Relaxed structures from a DFT study of Cu on Si's site in SiC (P63mc)

They can include metastable forms and reference structures, such as a clean host or a free molecule. Learned potentials proposed many of the starting structures, and made any amorphous part.

A periodic cell (C92CuSi91, charge -2, atomic moments summing to 0.7 μB), relaxed in r2SCAN:
184
Lattice="1.5389 7.9964 10.0772 10.7724 7.9964 0 -9.2335 10.6619 0" pbc="T T T"
Si -1.543 2.658 0.013
Si 1.544 2.67 0.037
Si -3.079 5.323 0.003
Si 0.001 5.317 0.008
Si 3.081 5.327 0.006
Si 6.155 5.331 0.005
Si -4.619 7.999 0.004
Si -1.54 7.989 0.006
Si 1.539 7.991 0.006
Si 4.617 7.998 0.004
Si 7.697 7.996 0.005
Si -6.167 10.671 0.01
Si -3.082 10.663 0.005
Si -0.001 10.659 0.003
Si 3.075 10.663 0.003
Si 6.156 10.664 0.003
Si -4.621 13.333 0.008
Si -1.539 13.327 0.003
Si 1.542 13.33 0.002
Si 4.619 13.328 0.005
Si 0.002 15.991 0.005
Si 3.074 15.998 0.005
Si 1.53 18.659 0.018
C 1.657 2.737 1.846
C 9.123 10.693 1.83
C 1.507 18.546 1.841
C 0.004 5.325 1.892
C 3.091 5.355 1.893
C -4.618 7.999 1.893
C -1.541 7.994 1.893
C 1.536 7.996 1.893
C 4.616 8.003 1.892
C 7.685 7.99 1.89
C -6.162 10.669 1.895
C -3.081 10.657 1.893
C -0.003 10.658 1.892
C 3.069 10.661 1.891
C 6.134 10.659 1.891
C -4.591 13.325 1.894
C -1.535 13.317 1.892
C 1.54 13.325 1.891
C 4.618 13.326 1.893
C 7.691 13.332 1.891
C -3.077 15.992 1.893
C -0.014 15.973 1.893
C 3.08 15.989 1.893
Si -1.532 4.406 2.513
Si 1.555 4.416 2.513
Si -3.08 7.104 2.522
Si -0.001 7.094 2.523
Si 3.082 7.111 2.522
Si 6.157 7.108 2.52
Si -4.63 9.78 2.522
Si -1.543 9.77 2.523
Si 1.535 9.771 2.523
Si 4.612 9.777 2.521
Si 7.706 9.775 2.512
Cu 10.78 9.778 2.523
Si -3.074 12.437 2.521
Si 0.002 12.437 2.52
Si 3.078 12.439 2.52
Si 6.158 12.433 2.518
Si -6.175 12.466 2.514
Si -4.617 15.102 2.518
Si -1.541 15.096 2.52
Si 1.535 15.108 2.518
Si 4.614 15.106 2.52
Si 0.005 17.773 2.516
Si 3.048 17.793 2.518
C 1.544 4.44 4.418
C -0.003 7.102 4.418
C 3.08 7.109 4.419
C -4.624 9.774 4.417
C -1.543 9.77 4.417
C 1.537 9.772 4.418
C 4.615 9.774 4.418
C 7.694 9.771 4.414
C -6.154 12.442 4.418
C -3.077 12.437 4.418
C 0.001 12.438 4.415
C 3.077 12.439 4.414
C 6.156 12.437 4.414
C 9.234 12.429 4.414
C -4.614 15.104 4.417
C -1.54 15.102 4.417
C 1.537 15.104 4.415
C 4.614 15.104 4.416
C 7.691 15.102 4.418
C -3.077 17.77 4.418
C -0.002 17.766 4.418
C 3.071 17.771 4.418
C 1.545 20.429 4.559
Si 0.002 5.314 5.033
Si -1.541 7.991 5.04
Si 1.537 7.992 5.041
Si 4.619 7.996 5.043
Si 9.262 10.637 5.041
Si -3.084 10.66 5.038
Si -0.003 10.661 5.041
Si 3.078 10.661 5.042
Si 6.165 10.657 5.037
Si -4.624 13.325 5.038
Si -1.54 13.327 5.039
Si 1.539 13.329 5.041
Si 4.619 13.328 5.038
Si 7.702 13.317 5.036
Si -6.159 15.987 5.038
Si -3.079 15.993 5.04
Si -0.001 15.999 5.04
Si 3.073 16.002 5.038
Si 6.152 15.994 5.04
Si -1.531 18.662 5.037
Si 1.534 18.688 5.047
Si 4.603 18.667 5.035
Si 3.053 21.307 5.043
C 1.538 7.992 6.927
C -3.083 10.66 6.925
C -0.003 10.659 6.926
C 3.078 10.662 6.927
C 6.156 10.661 6.926
C -4.612 13.33 6.931
C -1.539 13.329 6.925
C 1.538 13.325 6.928
C 4.615 13.331 6.924
C 7.692 13.326 6.929
C 10.77 13.321 6.926
C -6.149 15.993 6.928
C -3.075 15.995 6.931
C 0 15.989 6.933
C 3.077 15.99 6.931
C 6.152 15.994 6.929
C 9.229 15.988 6.927
C -4.616 18.66 6.931
C -1.537 18.659 6.933
C 4.614 18.66 6.931
C -0.013 21.329 6.949
C 1.539 18.64 6.953
C 3.096 21.332 6.951
Si -0.003 8.88 7.561
Si 3.075 8.885 7.569
Si 1.538 11.547 7.568
Si 7.695 11.548 7.568
Si -1.545 11.552 7.555
Si 4.621 11.553 7.559
Si -3.077 14.217 7.562
Si 0 14.214 7.563
Si 3.076 14.215 7.563
Si 6.155 14.216 7.56
Si 9.234 14.209 7.56
Si -7.695 16.871 7.557
Si -4.616 16.883 7.564
Si -1.536 16.884 7.562
Si 1.538 16.879 7.57
Si 4.612 16.885 7.56
Si 7.693 16.881 7.56
Si -3.076 19.548 7.563
Si 0.005 19.548 7.564
Si 6.151 19.549 7.559
Si 3.072 19.55 7.563
Si 1.541 22.204 7.562
Si 4.62 22.214 7.57
C -1.551 11.554 9.433
C 4.626 11.558 9.434
C 10.765 16.877 9.443
C 3.076 24.867 9.438
C 3.073 8.887 9.454
C 1.538 11.546 9.451
C -3.077 14.219 9.457
C -0.001 14.211 9.457
C 3.078 14.213 9.457
C 6.157 14.22 9.454
C 9.232 14.213 9.455
C -4.616 16.885 9.458
C -1.538 16.881 9.459
C 1.538 16.874 9.466
C 4.615 16.882 9.457
C 7.693 16.882 9.454
C -3.08 19.548 9.458
C -0.002 19.544 9.462
C 3.077 19.547 9.461
C 6.152 19.548 9.454
C -1.54 22.214 9.461
C 1.539 22.209 9.459
C 4.625 22.215 9.464

A periodic cell (C92CuSi91, atomic moments summing to 1.9 μB), relaxed in r2SCAN:
184
Lattice="1.5389 7.9964 10.0772 10.7724 7.9964 0 -9.2335 10.6619 0" pbc="T T T"
Si -3.077 5.33 0.002
Si -0.002 5.329 0.002
Si 3.077 5.329 0.001
Si 6.153 5.332 0.002
Si -4.617 7.997 0.001
Si -1.54 7.996 0.002
Si 1.539 7.995 0.002
Si 4.616 7.997 0.001
Si 7.696 7.997 0.001
Si -6.158 10.662 0.003
Si -3.08 10.662 0.001
Si -0.001 10.662 -0.001
Si 3.078 10.663 0
Si 6.159 10.66 0
Si -4.621 13.329 0.003
Si -1.54 13.329 -0.001
Si 1.541 13.33 -0.001
Si 4.62 13.325 0.001
Si 0 15.996 0
Si 3.078 15.995 0.002
C 9.135 10.718 1.847
C 1.537 18.544 1.85
C 1.637 2.722 1.851
C 0 5.337 1.891
C 3.084 5.343 1.89
C -4.617 7.998 1.889
C -1.54 7.998 1.89
C 1.539 7.999 1.89
C 4.617 8 1.889
C 7.689 7.992 1.889
C -6.154 10.659 1.893
C -3.077 10.66 1.89
C -0.001 10.663 1.888
C 3.074 10.662 1.888
C 6.146 10.66 1.888
C -4.604 13.325 1.892
C -1.536 13.325 1.888
C 1.541 13.327 1.888
C 4.621 13.323 1.889
C 7.691 13.338 1.89
C -3.079 15.992 1.89
C -0.006 15.982 1.889
C 3.086 15.982 1.89
Si -1.536 4.449 2.525
Si 1.538 4.453 2.526
Si -3.079 7.115 2.522
Si 0 7.112 2.521
Si 3.079 7.116 2.522
Si 6.152 7.106 2.521
Si -4.615 9.773 2.521
Si -1.539 9.774 2.52
Si 1.536 9.775 2.52
Si 4.61 9.775 2.522
Si 7.69 9.765 2.525
Cu 10.771 9.772 2.517
Si -6.148 12.433 2.528
Si -3.07 12.434 2.522
Si 0.003 12.439 2.519
Si 3.079 12.439 2.519
Si 6.16 12.436 2.52
Si -4.618 15.103 2.52
Si -1.543 15.099 2.521
Si 1.539 15.105 2.519
Si 4.623 15.098 2.521
Si -0.01 17.767 2.527
Si 3.084 17.767 2.526
C 1.541 4.448 4.417
C -0.001 7.108 4.415
C 3.079 7.11 4.416
C -4.62 9.774 4.416
C -1.54 9.774 4.414
C 1.537 9.774 4.414
C 4.615 9.774 4.415
C 7.692 9.772 4.416
C -6.152 12.438 4.418
C -3.076 12.438 4.416
C 0.001 12.439 4.413
C 3.078 12.438 4.413
C 6.156 12.437 4.415
C 9.229 12.445 4.416
C -4.616 15.103 4.415
C -1.541 15.103 4.415
C 1.538 15.104 4.414
C 4.618 15.102 4.415
C 7.692 15.107 4.416
C -3.079 17.769 4.416
C -0.003 17.765 4.418
C 3.08 17.763 4.418
C 1.54 20.435 4.529
Si -0.002 5.331 5.039
Si -1.54 7.997 5.038
Si 1.538 7.997 5.037
Si 4.617 7.998 5.039
Si -3.08 10.661 5.038
Si -0.002 10.662 5.036
Si 3.076 10.662 5.037
Si 6.155 10.66 5.038
Si 9.225 10.669 5.039
Si -4.615 13.327 5.04
Si -1.538 13.327 5.037
Si 1.539 13.328 5.037
Si 4.617 13.326 5.038
Si 7.691 13.331 5.041
Si -6.153 15.995 5.039
Si -3.078 15.993 5.04
Si -0.002 15.99 5.04
Si 3.078 15.988 5.041
Si 6.154 15.994 5.041
Si 1.54 18.647 5.039
Si -1.54 18.658 5.041
Si 4.614 18.659 5.043
Si 3.087 21.331 5.041
C 1.539 7.995 6.925
C -3.081 10.661 6.925
C -0.001 10.662 6.924
C 3.077 10.662 6.925
C 6.155 10.661 6.925
C -4.615 13.328 6.929
C -1.538 13.329 6.924
C 1.539 13.328 6.925
C 4.615 13.328 6.925
C 7.691 13.328 6.929
C 10.77 13.326 6.926
C -6.151 15.993 6.926
C -3.077 15.993 6.928
C 0 15.991 6.929
C 3.077 15.991 6.93
C 6.153 15.993 6.929
C 9.231 15.992 6.926
C -4.614 18.659 6.927
C -1.538 18.659 6.929
C 1.538 18.651 6.935
C 4.615 18.66 6.93
C -0.007 21.328 6.936
C 3.083 21.328 6.937
Si -0.002 8.884 7.552
Si 3.079 8.884 7.555
Si -1.542 11.552 7.55
Si 1.538 11.552 7.554
Si 4.618 11.551 7.552
Si 7.689 11.553 7.564
Si -3.076 14.216 7.559
Si 0 14.215 7.559
Si 3.077 14.214 7.56
Si 6.153 14.217 7.559
Si 9.232 14.215 7.558
Si -7.694 16.878 7.551
Si -4.615 16.883 7.559
Si -1.538 16.882 7.559
Si 1.538 16.877 7.564
Si 4.615 16.882 7.56
Si 7.693 16.881 7.558
Si -3.077 19.548 7.56
Si 0.001 19.548 7.56
Si 3.075 19.548 7.56
Si 6.155 19.547 7.559
Si 1.538 22.212 7.56
Si 4.621 22.215 7.563
C 3.078 8.884 9.447
C -1.543 11.554 9.441
C 1.537 11.552 9.446
C 4.618 11.552 9.443
C 10.771 16.88 9.445
C 3.079 24.872 9.442
C -3.076 14.216 9.453
C -0.001 14.216 9.453
C 3.077 14.214 9.455
C 6.154 14.217 9.454
C 9.231 14.216 9.453
C -4.616 16.882 9.454
C -1.539 16.882 9.454
C 1.538 16.879 9.458
C 4.616 16.881 9.455
C 7.695 16.88 9.452
C -3.08 19.548 9.455
C -0.002 19.547 9.455
C 3.078 19.548 9.456
C 6.158 19.545 9.454
C -1.542 22.213 9.459
C 1.539 22.215 9.455
C 4.622 22.214 9.457
Si 1.537 7.999 10.068
Si 0.002 10.659 10.066
Si 3.072 10.66 10.068

A periodic cell (C48CuSi47, charge +1, net moment 2 μB), relaxed in HSE06:
96
Lattice="0 0 10.0772 9.2335 5.3309 0 0 10.6619 0" pbc="T T T"
C 1.632 2.728 1.841
C 7.596 8.027 1.836
C 9.202 15.895 1.829
C 0.005 5.338 1.886
C 3.077 5.341 1.886
C 6.142 5.32 1.884
C 1.53 8.012 1.884
C 4.609 7.998 1.885
C 6.16 10.645 1.883
C 3.083 10.661 1.886
C 4.616 13.319 1.886
C 7.687 13.314 1.885
Cu 0.013 1.778 2.519
Si 4.608 4.437 2.526
Si 7.667 4.431 2.531
Si 1.539 4.467 2.535
Si 3.077 7.115 2.529
Si 6.137 7.079 2.537
Si 1.556 9.791 2.537
Si 4.621 9.766 2.524
Si 7.723 9.785 2.542
Si 3.091 12.424 2.536
Si 6.159 12.43 2.527
Si 9.23 12.448 2.523
C 1.542 4.45 4.418
C 4.614 4.441 4.415
C 7.687 4.437 4.414
C 3.075 7.111 4.415
C 6.146 7.105 4.418
C 1.54 9.774 4.417
C 4.615 9.773 4.415
C 7.694 9.775 4.421
C 3.086 12.438 4.418
C 6.157 12.436 4.413
C 9.232 12.44 4.414
C 9.232 7.114 4.529
Si 1.559 2.678 5.04
Si 0.003 5.335 5.044
Si 3.081 5.335 5.042
Si 6.151 5.327 5.044
Si 1.536 7.996 5.04
Si 4.61 7.999 5.044
Si 7.671 8.004 5.045
Si 3.079 10.662 5.045
Si 6.151 10.662 5.041
Si 4.622 13.327 5.043
Si 7.693 13.323 5.042
Si 9.227 15.973 5.038
C 1.546 2.669 6.931
C 0.001 5.331 6.927
C 3.078 5.335 6.926
C 6.151 5.329 6.927
C 1.539 7.995 6.925
C 4.612 7.996 6.929
C 7.69 7.999 6.933
C 0 10.659 6.927
C 3.081 10.662 6.928
C 6.156 10.66 6.927
C 4.621 13.325 6.927
C 7.693 13.324 6.926
Si 0.003 3.556 7.549
Si 7.69 6.216 7.544
Si -0.001 8.878 7.549
Si 1.543 11.549 7.548
Si 3.089 3.56 7.553
Si 1.539 6.22 7.558
Si 4.615 6.22 7.559
Si 3.075 8.886 7.558
Si 6.149 8.886 7.554
Si 4.62 11.55 7.558
Si 7.696 11.549 7.557
Si 6.157 14.214 7.558
C 0.006 3.557 9.445
C 3.09 3.56 9.445
C 7.689 6.213 9.438
C 1.546 11.551 9.444
C 9.232 14.208 9.443
C 1.538 6.222 9.453
C 4.616 6.22 9.454
C 3.078 8.887 9.454
C 6.151 8.883 9.45
C 4.622 11.548 9.454
C 7.697 11.549 9.452
C 6.157 14.213 9.454
Si 0.001 0.006 10.034
Si 1.544 2.666 10.048
Si 7.707 7.987 10.035
Si 0.001 5.333 10.073
Si 3.075 5.334 10.074
Si 6.151 5.327 10.07
Si 1.539 8 10.07
Si 4.614 7.994 10.074
Si 3.083 10.662 10.072
Si 6.162 10.659 10.07
Si 4.618 13.323 10.074
Si 7.694 13.325 10.073

A periodic cell (C48CuSi47, net moment 3 μB), relaxed in HSE06:
96
Lattice="0 0 10.0772 9.2335 5.3309 0 0 10.6619 0" pbc="T T T"
Si 4.617 2.666 0.001
Si 3.079 5.331 0.001
Si 6.158 5.332 0
Si 1.539 7.995 -0.001
Si 4.618 7.996 0
Si 6.154 10.663 -0.001
Si 7.694 13.328 0.001
C 1.635 2.72 1.847
C 7.59 8.056 1.843
C 0 10.543 1.844
C -0.001 5.336 1.888
C 3.08 5.336 1.889
C 6.151 5.328 1.89
C 1.542 7.989 1.888
C 4.604 7.998 1.888
C 3.082 10.658 1.888
C 6.15 10.668 1.888
C 4.622 13.326 1.889
C 7.69 13.316 1.889
Si 4.612 4.44 2.521
Si 7.684 4.436 2.524
Si 1.534 4.452 2.525
Si 3.077 7.108 2.522
Si 6.145 7.101 2.524
Cu 9.228 7.106 2.51
Si 1.55 9.769 2.524
Si 4.618 9.77 2.519
Si 7.696 9.785 2.524
Si 3.085 12.429 2.525
Si 6.155 12.438 2.521
Si 9.231 12.442 2.519
C 1.539 4.446 4.415
C 4.616 4.442 4.415
C -0.001 7.107 4.414
C 3.079 7.105 4.414
C 6.151 7.108 4.415
C 1.544 9.765 4.415
C 4.616 9.773 4.414
C 7.69 9.781 4.415
C 3.081 12.437 4.415
C 6.153 12.441 4.414
C 7.692 15.1 4.415
C -0.001 1.776 4.526
Si 1.55 2.672 5.038
Si 4.617 2.666 5.039
Si 0 5.331 5.039
Si 3.079 5.33 5.04
Si 6.156 5.331 5.038
Si 1.541 7.99 5.037
Si 4.615 7.997 5.037
Si 7.684 8.006 5.034
Si 0.003 10.648 5.034
Si 3.078 10.661 5.039
Si 6.152 10.666 5.038
Si 7.694 13.324 5.037
C 1.544 2.667 6.933
C 4.619 2.667 6.926
C 3.081 5.332 6.927
C 6.157 5.331 6.926
C 1.542 7.992 6.925
C 4.616 7.996 6.925
C 7.688 8.001 6.929
C 0.001 10.653 6.929
C 3.079 10.659 6.926
C 6.153 10.667 6.925
C 9.232 10.664 6.926
C 7.693 13.326 6.925
Si 0 3.556 7.552
Si 3.083 3.557 7.557
Si 6.157 3.555 7.559
Si 1.54 6.216 7.559
Si 4.619 6.22 7.559
Si 7.698 6.22 7.551
Si 0.003 8.876 7.554
Si 3.079 8.883 7.559
Si 6.151 8.891 7.554
Si 1.541 11.548 7.552
Si 4.615 11.552 7.559
Si 7.694 11.551 7.559
C 0.001 3.557 9.446
C 3.085 3.558 9.448
C 7.695 6.219 9.445
C 0.001 8.875 9.444
C 6.149 8.891 9.444
C 1.542 11.548 9.446
C 6.157 3.555 9.454
C 1.541 6.217 9.454
C 4.619 6.22 9.454
C 3.079 8.883 9.453
C 4.616 11.552 9.453
C 7.693 11.551 9.453
Si 0 -0.001 10.059
Si 1.535 2.663 10.06
Si 7.694 7.997 10.059
Si 3.077 10.66 10.076
Si 9.232 10.662 10.076

A periodic cell (C48CuSi47, charge -1, net moment 2 μB), relaxed in HSE06:
96
Lattice="0 0 10.0772 9.2335 5.3309 0 0 10.6619 0" pbc="T T T"
Si 1.556 2.677 0.021
Si 4.62 2.669 0.002
Si 0 5.325 0.004
Si 3.083 5.332 0.003
Si 6.158 5.332 0.003
Si 9.229 5.332 0.009
Si 1.537 7.996 0.003
Si 4.616 7.999 0.004
Si 7.696 7.992 0.003
Si 3.072 10.666 0.004
Si 6.154 10.66 0.003
Si 7.697 13.325 0.005
C 1.668 2.748 1.85
C 0.003 5.328 1.889
C 6.148 5.325 1.889
C 3.088 5.357 1.889
C 1.538 7.993 1.89
C 4.601 8.002 1.891
C 7.588 8.029 1.859
C 3.073 10.666 1.889
C 6.151 10.662 1.89
C 4.641 13.323 1.888
C 7.688 13.308 1.891
C 9.201 15.879 1.863
Cu 0.047 1.792 2.479
Si 3.076 1.798 2.506
Si 1.557 4.436 2.506
Si 4.613 4.441 2.513
Si 3.076 7.114 2.516
Si 6.146 7.104 2.518
Si 1.525 9.781 2.519
Si 4.61 9.774 2.515
Si 7.698 9.761 2.519
Si 6.158 12.432 2.516
Si 9.23 12.434 2.515
Si 7.687 15.093 2.518
C 1.541 4.446 4.411
C 4.614 4.441 4.412
C 3.074 7.109 4.413
C 6.144 7.105 4.415
C 1.535 9.77 4.416
C 4.613 9.773 4.414
C 7.691 9.772 4.415
C 3.081 12.44 4.41
C 6.154 12.435 4.413
C 9.231 12.436 4.414
C 7.686 15.094 4.416
C 9.222 7.1 4.52
Si 1.538 2.665 5.024
Si 0.002 5.325 5.033
Si 3.075 5.33 5.033
Si 6.154 5.329 5.034
Si 9.225 5.325 5.034
Si 1.537 7.996 5.035
Si 4.612 7.996 5.036
Si 7.688 7.991 5.033
Si 3.073 10.666 5.033
Si 6.154 10.66 5.035
Si 4.615 13.324 5.033
Si 7.692 13.323 5.036
C 1.545 2.668 6.929
C 0 5.328 6.925
C 3.08 5.334 6.922
C 6.155 5.33 6.925
C 1.539 7.993 6.925
C 4.613 7.997 6.925
C 7.686 8 6.933
C -0.001 10.652 6.934
C 3.076 10.663 6.926
C 6.153 10.662 6.925
C 4.621 13.327 6.922
C 7.694 13.323 6.926
Si 1.536 0.891 7.562
Si 0.002 3.55 7.56
Si 3.086 3.558 7.554
Si 1.54 6.217 7.558
Si 4.618 6.221 7.558
Si 7.696 6.219 7.557
Si 0.001 8.879 7.559
Si 3.076 8.886 7.558
Si 6.152 8.887 7.558
Si 7.695 11.547 7.558
Si 4.615 11.552 7.558
Si 6.158 14.215 7.558
C 3.095 3.563 9.434
C 7.693 6.218 9.448
C 0.002 8.877 9.446
C 6.151 8.889 9.446
C 1.539 0.893 9.457
C 0.005 3.553 9.454
C 1.541 6.218 9.453
C 4.621 6.224 9.451
C 3.077 8.886 9.452
C 7.695 11.548 9.452
C 4.617 11.552 9.453
C 6.162 14.217 9.451

A periodic cell (C48CuSi47, charge -2, net moment 1 μB), relaxed in HSE06:
96
Lattice="0 0 10.0772 9.2335 5.3309 0 0 10.6619 0" pbc="T T T"
Si 1.549 2.673 0.03
Si 4.617 2.671 0.005
Si 0 5.321 0.004
Si 3.083 5.33 0.005
Si 6.161 5.334 0.002
Si 9.227 5.328 0.016
Si 1.533 7.996 0.004
Si 4.618 8.002 0.005
Si 7.69 7.993 0.01
Si 3.068 10.667 0.005
Si 6.152 10.657 0.003
Si 7.699 13.325 0.006
C 1.663 2.744 1.841
C 7.592 8.025 1.831
C 9.201 15.884 1.838
C 0.002 5.326 1.888
C 6.148 5.325 1.886
C 3.087 5.357 1.891
C 1.537 7.991 1.891
C 4.598 8.001 1.891
C 3.071 10.667 1.89
C 6.149 10.662 1.891
C 4.64 13.322 1.89
C 7.685 13.306 1.892
Cu 0.008 1.78 2.519
Si 3.062 1.802 2.509
Si 1.554 4.422 2.508
Si 4.613 4.441 2.511
Si 3.074 7.115 2.514
Si 6.165 7.112 2.506
Si 7.697 9.739 2.507
Si 1.506 9.791 2.51
Si 4.607 9.775 2.513
Si 6.157 12.43 2.514
Si 9.229 12.431 2.513
Si 7.701 15.105 2.509
C 3.079 1.779 4.415
C 1.542 4.443 4.414
C 4.615 4.441 4.411
C -0.001 7.106 4.412
C 3.077 7.11 4.412
C 6.155 7.108 4.41
C 1.533 9.775 4.413
C 4.615 9.773 4.412
C 7.694 9.766 4.41
C 6.156 12.436 4.412
C 7.693 15.102 4.413
C 0.006 1.776 4.567
Si 1.519 2.653 5.044
Si 4.613 2.662 5.031
Si 0.002 5.321 5.027
Si 3.074 5.329 5.031
Si 6.16 5.333 5.027
Si 9.23 5.359 5.044
Si 1.538 8.002 5.03
Si 4.622 7.995 5.03
Si 7.721 7.977 5.041
Si 3.071 10.667 5.028
Si 6.161 10.657 5.029
Si 7.695 13.33 5.031
C 1.558 2.676 6.947
C -0.001 5.327 6.922
C 3.082 5.335 6.921
C 6.158 5.332 6.921
C 1.541 7.991 6.921
C 4.613 7.998 6.921
C 7.679 8.006 6.944
C 0.001 10.64 6.946
C 3.074 10.662 6.923
C 6.152 10.665 6.92
C 4.623 13.328 6.921
C 7.694 13.322 6.922
Si 1.534 0.894 7.568
Si 0.004 3.547 7.565
Si 3.088 3.559 7.563
Si 6.16 3.555 7.556
Si 1.54 6.215 7.556
Si 4.62 6.222 7.555
Si 7.701 6.222 7.56
Si 0.002 8.875 7.562
Si 3.076 8.886 7.556
Si 6.15 8.889 7.56
Si 7.695 11.546 7.556
Si 4.614 11.552 7.556
C 3.098 3.566 9.437
C 4.62 6.225 9.45
C 7.691 6.216 9.446
C 0.001 8.868 9.439
C 6.143 8.894 9.436
C 1.538 0.89 9.457
C 0.002 3.554 9.454
C 1.542 6.218 9.452
C 3.075 8.885 9.452
C 7.693 11.547 9.451
C 4.616 11.553 9.452
C 6.162 14.215 9.45

A periodic cell (C48CuSi47, charge -3), relaxed in HSE06:
96
Lattice="0 0 10.0772 9.2335 5.3309 0 0 10.6619 0" pbc="T T T"
Si 1.541 2.666 0.04
Si 4.616 2.673 0.01
Si 3.084 5.326 0.01
Si 6.167 5.337 0.008
Si 1.531 7.993 0.01
Si 4.619 8.004 0.011
Si 7.692 7.998 0.04
Si 9.232 10.65 0.007
Si 0 10.658 0.041
Si 3.067 10.667 0.008
Si 6.149 10.657 0.011
Si 7.702 13.325 0.011
C 1.67 2.74 1.837
C 7.564 8.072 1.835
C 0 10.51 1.836
C 6.157 5.332 1.888
C 3.088 5.351 1.894
C 1.548 7.971 1.894
C 4.592 8 1.894
C 3.074 10.662 1.888
C 6.138 10.681 1.895
C 9.232 10.658 1.887
C 4.64 13.327 1.894
C 7.684 13.306 1.894
Si 3.049 1.798 2.503
Si 1.542 4.405 2.503
Si 4.619 4.444 2.507
Si 3.076 7.107 2.512
Si 6.184 7.13 2.502
Cu 9.232 7.108 2.512
Si 7.687 9.737 2.502
Si 1.503 9.784 2.503
Si 4.607 9.777 2.509
Si 6.154 12.438 2.512
Si 9.231 12.429 2.508
Si 7.727 15.118 2.502
C 3.078 1.779 4.413
C 1.541 4.441 4.412
C 4.616 4.442 4.411
C 0 7.106 4.412
C 3.079 7.108 4.413
C 6.154 7.11 4.411
C 1.536 9.769 4.413
C 4.615 9.774 4.413
C 7.691 9.773 4.411
C 6.155 12.439 4.413
C 7.695 15.102 4.412
C 9.232 7.107 4.568
Si 0 0.035 5.031
Si 1.507 2.647 5.032
Si 4.61 2.662 5.027
Si 0 5.319 5.023
Si 3.072 5.327 5.028
Si 6.165 5.337 5.022
Si 1.539 8.001 5.028
Si 4.623 7.994 5.027
Si 7.726 7.979 5.031
Si 3.068 10.666 5.023
Si 6.161 10.659 5.028
Si 7.696 13.333 5.027
C 1.558 2.675 6.944
C 0 5.327 6.921
C 3.083 5.334 6.92
C 6.16 5.333 6.921
C 1.541 7.989 6.92
C 4.612 7.998 6.92
C 7.675 8.008 6.943
C 0 10.638 6.943
C 3.074 10.662 6.922
C 6.15 10.667 6.92
C 4.622 13.329 6.92
C 7.693 13.321 6.92
Si 1.53 0.893 7.568
Si 0.001 3.544 7.567
Si 3.085 3.558 7.564
Si 6.16 3.556 7.557
Si 1.54 6.213 7.557
Si 4.622 6.221 7.557
Si 7.705 6.225 7.567
Si 0.001 8.875 7.564
Si 3.075 8.886 7.557
Si 6.15 8.89 7.563
Si 7.695 11.546 7.557
Si 4.612 11.553 7.556
C 3.097 3.564 9.435
C 0.002 8.864 9.434
C 6.139 8.897 9.434
C 0.001 3.556 9.453
C 1.544 6.215 9.451
C 4.62 6.226 9.451
C 7.695 6.219 9.453
C 3.074 8.883 9.451
C 1.541 11.549 9.453
C 7.691 11.547 9.451
C 4.615 11.556 9.451
C 6.163 14.216 9.451

A periodic cell (C48CuSi47, charge +3), relaxed in HSE06:
96
Lattice="0 0 10.0772 9.2335 5.3309 0 0 10.6619 0" pbc="T T T"
C 7.59 8.07 1.843
C 0.014 10.539 1.841
C 1.609 2.703 1.855
C 4.6 2.662 1.882
C -0.001 5.346 1.881
C 3.067 5.32 1.882
C 6.143 5.324 1.885
C 1.535 7.994 1.877
C 4.607 7.999 1.879
C 3.092 10.653 1.881
C 6.15 10.662 1.877
C 7.693 13.319 1.881
Si 4.608 4.437 2.536
Si 7.659 4.438 2.544
Si 3.081 7.108 2.538
Si 6.132 7.079 2.543
Cu 9.199 7.089 2.495
Si 1.592 9.765 2.545
Si 4.631 9.763 2.53
Si 7.712 9.821 2.545
Si 6.159 12.441 2.539
Si 9.232 12.455 2.53
Si 1.515 4.482 2.553
Si 3.104 12.395 2.554
C 4.612 4.44 4.418
C 1.538 4.453 4.423
C 0.001 7.113 4.416
C 3.079 7.106 4.418
C 6.145 7.104 4.418
C 1.552 9.764 4.419
C 4.622 9.772 4.416
C 7.693 9.79 4.419
C 3.088 12.432 4.424
C 6.154 12.442 4.418
C 7.687 15.098 4.418
C 0.003 1.78 4.502
Si 1.583 2.691 5.033
Si 1.541 7.986 5.049
Si 4.608 7.999 5.048
Si 7.648 8.028 5.024
Si 0.004 10.608 5.025
Si 6.148 10.67 5.049
Si 7.694 13.319 5.048
Si 4.624 2.669 5.053
Si 0 5.346 5.053
Si 3.083 5.335 5.052
Si 6.145 5.325 5.051
Si 3.091 10.654 5.053
C 0.003 0.011 6.921
C 1.533 2.662 6.928
C 0.001 5.339 6.93
C 3.076 5.331 6.934
C 6.151 5.328 6.929
C 1.542 7.998 6.931
C 4.618 7.994 6.931
C 7.707 7.992 6.92
C 3.086 10.658 6.93
C 6.16 10.663 6.931
C 4.616 13.325 6.934
C 7.693 13.329 6.931
Si 0.002 3.569 7.539
Si 3.084 3.557 7.549
Si 7.685 6.213 7.539
Si 0.001 8.878 7.54
Si 6.151 8.888 7.54
Si 1.553 11.543 7.539
Si 6.153 3.553 7.56
Si 1.54 6.224 7.559
Si 4.614 6.217 7.56
Si 3.083 8.882 7.558
Si 4.622 11.548 7.559
Si 7.696 11.555 7.558
C 0 3.564 9.44
C 7.689 6.215 9.442
C 6.152 8.884 9.449
C 1.55 11.544 9.439
C 9.232 14.211 9.449
C 3.077 3.553 9.463
C 6.151 3.553 9.455
C 1.539 6.223 9.453
C 4.614 6.215 9.454
C 3.082 8.885 9.451
C 4.62 11.547 9.452
C 7.697 11.553 9.452
Si 0.006 0.015 10.021
Si 1.517 2.651 10.021
Si 7.71 7.991 10.022
Si 0.002 5.346 10.067
Si 3.071 5.336 10.072
Si 6.147 5.325 10.07
Si 1.548 8.001 10.065
Si 4.616 7.989 10.068
Si 3.092 10.655 10.066
Si 6.163 10.667 10.065
Si 4.617 13.318 10.072
Si 7.688 13.329 10.069
